Relaxed surfaces of Cu2S4N (C2/m)

Miller indices refer to the conventional cell with roughly a = 71.5 Å, b = 3.6 Å, c = 7.5 Å, beta = 97.8°. A slab's termination, or an adsorbate's site, needn't be the most stable one. Unless it was free, the lattice is the bulk crystal's, which may come from another functional.

A (100) slab (16 Cu, 8 N and 32 S atoms), relaxed in r2SCAN+rVV10:
56
Lattice="3.5791 0 0 0 7.555 0 0 0 48.1334" pbc="T T F"
N 0 5.303 7.1
N 1.79 2.503 7.26
N 0 5.29 8.206
N 1.79 2.205 8.326
Cu 1.79 1.585 10.078
Cu 0 5.566 10.051
S 0 0.241 10.524
S 1.79 4.968 11.278
S 1.79 2.971 11.847
S 0 0.163 12.61
Cu 1.79 6.285 13.349
Cu 0 2.488 13.386
S 0 4.825 14.204
S 1.79 1.977 14.963
S 1.79 0.008 15.447
S 0 4.755 16.223
Cu 1.79 3.283 17.019
Cu 0 7.07 17.021
S 0 1.812 17.79
S 1.79 6.588 18.612
S 1.79 4.609 19.101
S 0 1.723 19.812
Cu 0 4.063 20.565
Cu 1.79 0.363 20.663
S 0 6.6 21.628
S 1.79 3.683 22.028
S 1.79 1.821 22.66
S 0 6.872 23.623
S 0 4.889 24.51
S 1.79 2.386 25.474
S 1.79 0.524 26.105
S 0 5.161 26.505
Cu 1.79 3.843 27.47
Cu 0 0.143 27.569
S 0 2.484 28.322
S 1.79 7.153 29.032
S 1.79 5.173 29.521
S 0 2.394 30.343
Cu 1.79 0.923 31.114
Cu 0 4.691 31.112
S 0 7.006 31.91
S 1.79 4.198 32.686
S 1.79 2.229 33.17
S 0 6.936 33.929
Cu 0 1.718 34.748
Cu 1.79 5.476 34.784
S 0 4.044 35.523
S 1.79 1.235 36.286
S 1.79 6.793 36.856
S 0 3.965 37.609
Cu 1.79 2.621 38.055
Cu 0 6.195 38.082
N 1.79 2.001 39.808
N 0 6.471 39.927
N 1.79 1.703 40.873
N 0 6.459 41.034
